Relaxed structures from a DFT study of one Ru atom on free-standing monolayer 1H-MoS2 with one S vacancy in the upper face, at 4% biaxial tension

They can include metastable forms and reference structures, such as a clean host or a free molecule. Learned potentials proposed many of the starting structures, and made any amorphous part.

A slab (Mo27RuS53), relaxed in r2SCAN+rVV10:
81
Lattice="14.8468 8.5718 0 -14.8468 8.5718 0 0 0 17" pbc="T T F"
S -0.001 0.026 6.851
S -4.949 2.878 6.904
S -1.66 2.903 6.854
S 1.658 2.903 6.854
S 4.947 2.878 6.904
S -9.886 5.727 6.897
S -6.595 5.734 6.909
S -3.303 5.739 6.905
S 3.301 5.739 6.905
S 6.593 5.734 6.909
S 9.883 5.727 6.897
S -0.001 5.761 6.887
S -11.523 8.586 6.859
S -8.245 8.592 6.906
S -4.95 8.594 6.912
S -1.653 8.603 6.905
S 1.651 8.603 6.905
S 4.948 8.594 6.912
S 8.242 8.592 6.906
S 11.521 8.587 6.859
S -6.605 11.447 6.909
S -3.303 11.45 6.905
S 3.301 11.45 6.905
S 6.603 11.447 6.909
S -0.001 11.454 6.902
S -1.665 14.295 6.856
S 1.662 14.295 6.856
Mo -1.65 0.979 8.338
Mo 1.648 0.979 8.338
Mo -0.001 15.254 8.344
Mo -6.595 3.829 8.427
Mo -3.292 3.826 8.413
Mo -0.001 3.837 8.386
Mo 3.29 3.826 8.413
Mo 6.593 3.829 8.427
Mo -11.553 6.691 8.392
Mo -8.248 6.687 8.423
Mo -4.947 6.687 8.429
Mo -1.65 6.694 8.418
Mo 1.648 6.694 8.418
Mo 4.945 6.687 8.429
Mo 8.246 6.687 8.423
Mo 11.551 6.691 8.392
Mo -9.905 9.542 8.413
Mo -6.602 9.544 8.429
Mo 6.6 9.544 8.429
Mo 9.903 9.542 8.413
Mo -3.3 9.551 8.428
Mo -0.001 9.552 8.423
Mo 3.298 9.551 8.428
Mo -4.952 12.402 8.422
Mo -1.649 12.413 8.413
Mo 1.647 12.412 8.413
Mo 4.95 12.402 8.422
S -1.6 2.829 9.901
S 1.598 2.829 9.901
S -4.937 2.873 9.936
S 4.935 2.873 9.936
S -9.911 5.742 9.928
S -6.599 5.735 9.945
S -3.29 5.728 9.939
S -0.001 5.73 9.922
S 3.288 5.728 9.939
S 6.597 5.735 9.945
S 9.909 5.742 9.927
S -11.61 8.585 9.902
S -8.261 8.591 9.941
S -4.949 8.594 9.947
S -1.649 8.596 9.942
S 1.647 8.596 9.942
S 4.947 8.594 9.947
S 8.259 8.591 9.941
S 11.608 8.585 9.901
S -6.601 11.451 9.945
S -3.295 11.463 9.94
S -0.001 11.464 9.934
S 3.293 11.463 9.94
S 6.599 11.451 9.945
S -1.623 14.366 9.907
S 1.621 14.366 9.907
Ru -0.001 0.062 10.149

A slab (Mo27RuS53), relaxed in r2SCAN+rVV10:
81
Lattice="14.8468 8.5718 0 -14.8468 8.5718 0 0 0 17" pbc="T T F"
Ru 0.006 15.278 6.341
S -4.957 2.89 7.614
S -1.681 2.924 7.558
S 1.663 2.908 7.567
S 4.949 2.883 7.618
S -9.866 5.733 7.614
S -6.588 5.739 7.618
S -0.002 5.745 7.609
S 3.299 5.743 7.614
S 6.585 5.733 7.62
S 9.867 5.735 7.615
S -3.305 5.754 7.611
S -11.52 8.601 7.574
S -8.236 8.595 7.615
S -4.953 8.596 7.621
S -1.655 8.596 7.615
S 1.652 8.591 7.614
S 4.95 8.586 7.62
S 8.23 8.592 7.613
S 11.501 8.595 7.568
S -3.318 11.438 7.614
S 0.002 11.443 7.61
S 3.322 11.428 7.612
S 6.606 11.447 7.617
S -6.608 11.45 7.62
S -1.704 14.284 7.563
S 1.707 14.272 7.569
S -0.008 0.032 7.694
Mo -1.715 1.04 9.038
Mo 1.698 1.014 9.063
Mo -6.596 3.835 9.135
Mo -3.298 3.849 9.123
Mo -0.005 3.819 9.106
Mo 3.29 3.837 9.127
Mo 6.591 3.832 9.139
Mo -11.525 6.705 9.11
Mo -8.232 6.69 9.134
Mo -4.946 6.693 9.139
Mo -1.653 6.693 9.13
Mo 1.648 6.69 9.13
Mo 4.942 6.685 9.14
Mo 8.231 6.688 9.135
Mo 11.52 6.713 9.113
Mo -9.895 9.543 9.124
Mo -6.601 9.548 9.14
Mo -3.304 9.546 9.137
Mo 0 9.546 9.127
Mo 3.304 9.538 9.136
Mo 6.597 9.544 9.138
Mo 9.886 9.548 9.12
Mo -4.959 12.403 9.132
Mo -1.657 12.39 9.117
Mo 1.667 12.379 9.119
Mo 4.959 12.397 9.131
Mo 0.028 15.18 9.076
S 1.617 2.849 10.627
S -4.943 2.88 10.642
S -1.632 2.86 10.622
S 4.936 2.874 10.647
S -9.888 5.74 10.639
S -0.003 5.722 10.635
S 9.889 5.745 10.644
S -11.585 8.594 10.624
S 11.58 8.617 10.614
S 3.309 11.443 10.649
S -3.303 11.455 10.648
S 0.001 11.456 10.639
S -1.642 14.343 10.606
S 1.668 14.327 10.618
S -6.591 5.737 10.658
S -3.295 5.74 10.653
S 3.287 5.733 10.654
S 6.588 5.734 10.659
S -8.252 8.594 10.654
S -4.95 8.597 10.659
S -1.647 8.596 10.651
S 1.645 8.592 10.651
S 4.949 8.589 10.658
S 8.248 8.595 10.652
S -6.604 11.454 10.657
S 6.603 11.451 10.655

A slab (Mo27RuS53, net moment 2 μB), relaxed in r2SCAN+rVV10:
81
Lattice="14.8468 8.5718 0 -14.8468 8.5718 0 0 0 17" pbc="T T F"
Ru -0.001 1.742 6.679
S -1.833 2.971 7.088
S 1.831 2.971 7.088
S -3.352 5.78 7.23
S -0.001 5.793 7.177
S 3.35 5.78 7.23
S -11.383 8.54 7.169
S 11.381 8.54 7.169
S -1.661 8.592 7.242
S 1.659 8.592 7.242
S -1.729 14.182 7.196
S 1.727 14.182 7.196
S -9.865 5.698 7.263
S -6.612 5.724 7.27
S 6.609 5.724 7.27
S 9.863 5.698 7.264
S -8.198 8.572 7.268
S -4.962 8.584 7.268
S 4.959 8.584 7.268
S 8.196 8.572 7.268
S -9.822 11.448 7.261
S -6.588 11.43 7.273
S -3.332 11.396 7.252
S -0.001 11.403 7.255
S 3.33 11.396 7.252
S 6.586 11.43 7.273
S 9.82 11.448 7.261
S -0.001 17.024 7.76
Mo -0.001 3.892 8.631
Mo -12.948 9.617 8.569
Mo 12.947 9.616 8.569
Mo -3.37 3.887 8.74
Mo 3.368 3.887 8.74
Mo -11.524 6.658 8.746
Mo -1.66 6.689 8.739
Mo 1.657 6.689 8.739
Mo 11.522 6.658 8.747
Mo -0.001 14.927 8.682
Mo -8.235 6.674 8.792
Mo -4.965 6.69 8.784
Mo 4.963 6.69 8.784
Mo 8.233 6.674 8.792
Mo -9.841 9.516 8.774
Mo -6.586 9.533 8.8
Mo -3.308 9.516 8.782
Mo -0.001 9.512 8.764
Mo 3.305 9.516 8.782
Mo 6.584 9.533 8.8
Mo 9.839 9.516 8.774
Mo -1.694 12.335 8.765
Mo 1.692 12.335 8.765
Mo -8.219 12.395 8.791
Mo -4.952 12.369 8.788
Mo 4.949 12.369 8.787
Mo 8.217 12.395 8.791
S -1.662 2.864 10.141
S 1.66 2.864 10.141
S -0.001 5.712 10.228
S -4.965 2.872 10.282
S 4.963 2.872 10.282
S -9.904 5.719 10.288
S -6.603 5.725 10.315
S -3.303 5.744 10.28
S 3.301 5.744 10.28
S 6.601 5.725 10.315
S 9.902 5.719 10.288
S -11.548 8.576 10.262
S -8.23 8.576 10.318
S -4.945 8.576 10.316
S -1.645 8.56 10.285
S 1.643 8.56 10.285
S 4.943 8.576 10.315
S 8.228 8.576 10.318
S 11.546 8.577 10.262
S -6.588 11.438 10.321
S -3.31 11.404 10.308
S -0.001 11.411 10.274
S 3.308 11.404 10.308
S 6.586 11.438 10.321
S -1.666 14.246 10.275
S 1.664 14.245 10.275

A slab (Mo27RuS53), relaxed in r2SCAN+rVV10:
81
Lattice="14.8468 8.5718 0 -14.8468 8.5718 0 0 0 17" pbc="T T F"
Ru -0.001 17.124 6.85
S -1.616 2.823 7.096
S 1.613 2.823 7.096
S -4.938 2.865 7.065
S 4.936 2.865 7.065
S -9.907 5.735 7.075
S -6.599 5.728 7.057
S -3.293 5.72 7.059
S -0.001 5.716 7.073
S 3.291 5.72 7.059
S 6.597 5.728 7.056
S 9.905 5.735 7.075
S -11.622 8.574 7.095
S -8.264 8.584 7.06
S -4.952 8.587 7.053
S -1.65 8.588 7.054
S 1.648 8.588 7.054
S 4.95 8.587 7.053
S 8.262 8.584 7.06
S 11.619 8.575 7.095
S -6.603 11.445 7.056
S 6.601 11.445 7.056
S -3.298 11.456 7.059
S -0.001 11.457 7.063
S 3.296 11.456 7.06
S -1.631 14.363 7.099
S 1.629 14.363 7.099
Mo -6.594 3.822 8.575
Mo -3.294 3.821 8.588
Mo -0.001 3.819 8.609
Mo 3.292 3.821 8.588
Mo 6.592 3.822 8.574
Mo -11.549 6.681 8.61
Mo -8.246 6.68 8.58
Mo -4.947 6.681 8.571
Mo -1.651 6.684 8.577
Mo 1.649 6.684 8.577
Mo 4.945 6.681 8.571
Mo 8.244 6.68 8.58
Mo 11.547 6.681 8.61
Mo -9.911 9.535 8.586
Mo -6.604 9.538 8.571
Mo -3.301 9.542 8.57
Mo -0.001 9.544 8.572
Mo 3.299 9.542 8.57
Mo 6.602 9.538 8.571
Mo 9.908 9.535 8.586
Mo -4.954 12.395 8.579
Mo -1.652 12.404 8.586
Mo 1.649 12.404 8.586
Mo 4.952 12.395 8.58
Mo -1.655 0.969 8.66
Mo 1.652 0.969 8.66
Mo -0.001 15.253 8.661
S -0.001 0.01 10.15
S -4.948 2.871 10.097
S -1.655 2.896 10.144
S 1.653 2.896 10.143
S 4.946 2.871 10.097
S -9.881 5.72 10.108
S -6.592 5.728 10.093
S -3.301 5.734 10.095
S -0.001 5.746 10.102
S 3.299 5.734 10.095
S 6.59 5.727 10.092
S 9.879 5.72 10.108
S -11.53 8.583 10.145
S -8.249 8.587 10.094
S -4.951 8.587 10.087
S -1.652 8.593 10.09
S 1.65 8.593 10.09
S 4.949 8.587 10.087
S 8.247 8.587 10.094
S 11.528 8.582 10.146
S -6.606 11.439 10.092
S -3.303 11.44 10.094
S -0.001 11.444 10.096
S 3.301 11.44 10.094
S 6.604 11.439 10.093
S -1.668 14.28 10.142
S 1.666 14.28 10.142

A slab (Mo27RuS53), relaxed in r2SCAN+rVV10:
81
Lattice="14.8468 8.5718 0 -14.8468 8.5718 0 0 0 17" pbc="T T F"
S -0.001 0.01 6.85
S -4.948 2.871 6.902
S -1.656 2.896 6.856
S 1.653 2.896 6.856
S 4.946 2.871 6.902
S -9.881 5.72 6.891
S -6.592 5.727 6.906
S -3.301 5.734 6.904
S -0.001 5.746 6.897
S 3.299 5.734 6.904
S 6.59 5.727 6.906
S 9.879 5.72 6.891
S -11.53 8.582 6.854
S -8.249 8.587 6.905
S -4.951 8.587 6.912
S -1.652 8.592 6.909
S 1.65 8.593 6.909
S 4.949 8.587 6.912
S 8.246 8.587 6.905
S 11.528 8.582 6.854
S -6.606 11.439 6.906
S -3.303 11.439 6.905
S -0.001 11.444 6.903
S 3.301 11.439 6.905
S 6.603 11.439 6.906
S -1.668 14.28 6.858
S 1.666 14.28 6.858
Mo -1.655 0.969 8.34
Mo 1.653 0.969 8.339
Mo -0.001 15.254 8.339
Mo -6.595 3.822 8.425
Mo -3.294 3.821 8.412
Mo -0.001 3.819 8.39
Mo 3.292 3.821 8.412
Mo 6.592 3.822 8.424
Mo -11.549 6.681 8.389
Mo -8.247 6.68 8.419
Mo -4.947 6.68 8.428
Mo -1.651 6.684 8.422
Mo 1.649 6.684 8.422
Mo 4.945 6.68 8.428
Mo 8.244 6.68 8.419
Mo 11.547 6.681 8.389
Mo -9.911 9.535 8.413
Mo -6.605 9.537 8.428
Mo -3.302 9.542 8.429
Mo -0.001 9.543 8.427
Mo 3.299 9.542 8.428
Mo 6.602 9.537 8.428
Mo 9.908 9.535 8.413
Mo -4.954 12.395 8.42
Mo -1.652 12.404 8.413
Mo 1.649 12.404 8.413
Mo 4.952 12.395 8.419
S -1.615 2.823 9.903
S 1.613 2.823 9.903
S -4.938 2.865 9.934
S 4.936 2.865 9.934
S -9.907 5.735 9.924
S -6.599 5.727 9.942
S -3.293 5.72 9.94
S -0.001 5.716 9.926
S 3.291 5.72 9.94
S 6.596 5.727 9.942
S 9.904 5.735 9.924
S -11.621 8.575 9.904
S -8.264 8.583 9.939
S -4.952 8.587 9.946
S -1.65 8.588 9.944
S 1.648 8.588 9.944
S 4.949 8.587 9.946
S 8.262 8.583 9.939
S 11.618 8.575 9.905
S -6.603 11.444 9.943
S 6.601 11.444 9.943
S -3.299 11.456 9.939
S -0.001 11.457 9.936
S 3.296 11.456 9.939
S -1.632 14.363 9.9
S 1.629 14.363 9.9
Ru 0 17.126 10.15

A slab (Mo27RuS53), relaxed in r2SCAN+rVV10:
81
Lattice="14.8468 8.5718 0 -14.8468 8.5718 0 0 0 17" pbc="T T F"
Ru -13.327 7.695 6.694
S -11.364 8.681 7.071
S 1.645 14.072 7.071
S -4.978 2.873 7.237
S 4.995 2.921 7.247
S -1.704 2.982 7.18
S 1.697 3.021 7.159
S -9.829 5.674 7.154
S -6.583 5.717 7.225
S 9.857 5.696 7.25
S -3.32 5.763 7.236
S -0.005 5.758 7.249
S -8.179 8.591 7.215
S 8.195 8.564 7.236
S 11.411 8.556 7.18
S -0.033 11.356 7.246
S 3.316 11.358 7.215
S 6.603 11.412 7.225
S -1.769 14.162 7.159
S 6.596 5.729 7.259
S 3.317 5.763 7.255
S -4.943 8.58 7.252
S -1.664 8.566 7.258
S 1.643 8.562 7.256
S 4.944 8.561 7.252
S -6.594 11.439 7.256
S -3.334 11.389 7.254
S -0.101 0.058 7.751
Mo 1.831 1.135 8.567
Mo -11.469 6.621 8.603
Mo -0.068 14.989 8.566
Mo -1.925 1.11 8.662
Mo -6.616 3.818 8.746
Mo -0.002 3.842 8.732
Mo -3.325 3.874 8.748
Mo -8.233 6.667 8.721
Mo 11.519 6.652 8.732
Mo 9.829 9.513 8.748
Mo -9.81 9.556 8.729
Mo 1.665 12.288 8.728
Mo 4.955 12.367 8.721
Mo 6.616 3.834 8.777
Mo 3.316 3.871 8.764
Mo -4.961 6.681 8.766
Mo -1.668 6.679 8.772
Mo 1.654 6.681 8.778
Mo 4.954 6.681 8.785
Mo 8.228 6.676 8.773
Mo -6.581 9.53 8.768
Mo -3.31 9.511 8.785
Mo -0.013 9.495 8.776
Mo 3.302 9.505 8.768
Mo 6.58 9.526 8.766
Mo -1.695 12.335 8.763
Mo -4.96 12.369 8.778
S -11.545 8.571 10.117
S 1.651 14.283 10.117
S -9.902 5.716 10.212
S -4.972 2.87 10.256
S -1.685 2.894 10.256
S 1.648 2.868 10.256
S 4.96 2.87 10.271
S -6.619 5.719 10.268
S -3.325 5.738 10.291
S -0.008 5.713 10.274
S 3.304 5.738 10.304
S 6.603 5.726 10.306
S 9.895 5.72 10.274
S -8.233 8.564 10.264
S -4.959 8.568 10.3
S -1.658 8.561 10.306
S 1.649 8.569 10.3
S 4.946 8.581 10.3
S 8.214 8.58 10.292
S 11.498 8.583 10.256
S -6.597 11.43 10.3
S -3.317 11.412 10.304
S -0.006 11.412 10.27
S 3.313 11.419 10.263
S 6.583 11.443 10.268
S -1.66 14.281 10.255

A slab (Mo27RuS53, net moment 2 μB), relaxed in r2SCAN+rVV10:
81
Lattice="14.8468 8.5718 0 -14.8468 8.5718 0 0 0 17" pbc="T T F"
S 1.715 3.436 6.745
S -0.49 16.743 6.699
S -1.668 2.87 6.868
S 11.303 8.482 6.908
S -3.31 5.725 7.043
S -0.031 5.919 6.999
S 9.858 11.407 7.031
S -1.726 14.127 7.012
S -6.599 5.692 7.087
S 6.58 5.692 7.106
S 3.349 5.817 7.086
S -8.228 8.541 7.122
S 8.17 8.534 7.077
S -4.947 8.551 7.1
S -1.665 8.61 7.101
S 1.653 8.621 7.108
S 4.936 8.586 7.119
S -9.877 11.399 7.108
S -6.609 11.392 7.105
S -3.329 11.384 7.104
S -0.003 11.413 7.118
S 3.299 11.417 7.123
S 6.59 11.401 7.099
S -5.017 14.216 7.064
S 1.666 14.233 7.077
S 4.971 14.238 7.119
Ru 0.648 1.483 7.187
S -11.511 8.519 7.194
Mo 13.008 9.354 8.262
Mo 0.017 3.966 8.367
Mo -3.291 3.771 8.494
Mo 9.848 9.485 8.548
Mo -0.093 15.142 8.467
Mo -3.346 15.191 8.522
Mo 3.336 3.882 8.559
Mo -8.225 6.627 8.629
Mo -4.941 6.635 8.597
Mo 8.225 6.64 8.607
Mo -1.666 6.69 8.584
Mo 1.643 6.714 8.597
Mo 4.959 6.689 8.635
Mo -6.581 9.493 8.629
Mo -3.314 9.508 8.631
Mo -0.01 9.529 8.637
Mo 3.295 9.532 8.647
Mo 6.586 9.509 8.628
Mo -4.97 12.346 8.618
Mo -1.684 12.335 8.617
Mo 4.964 12.346 8.636
Mo -8.246 12.358 8.625
Mo 1.642 12.371 8.632
Mo 8.257 12.352 8.592
Mo 3.33 15.177 8.648
Mo -9.851 9.489 8.664
Mo -13.019 9.332 8.819
S -1.568 2.715 9.842
S 1.633 2.89 9.968
S 11.578 8.532 9.996
S 4.934 2.872 10.129
S -3.279 5.634 10.073
S -6.568 5.669 10.127
S -0.016 5.702 10.065
S 3.292 5.732 10.122
S 6.602 5.696 10.144
S -4.94 8.522 10.143
S 8.251 8.549 10.121
S -1.665 8.557 10.141
S -6.603 11.402 10.147
S 6.63 11.407 10.143
S 9.949 11.395 10.06
S -4.948 14.273 10.103
S -1.676 14.318 10.067
S 1.568 14.331 10.095
S -8.192 8.536 10.155
S 1.638 8.574 10.154
S 4.948 8.577 10.166
S -3.326 11.41 10.152
S -0.016 11.428 10.153
S 3.295 11.434 10.163
S 4.983 14.223 10.155
S -11.328 8.412 10.301
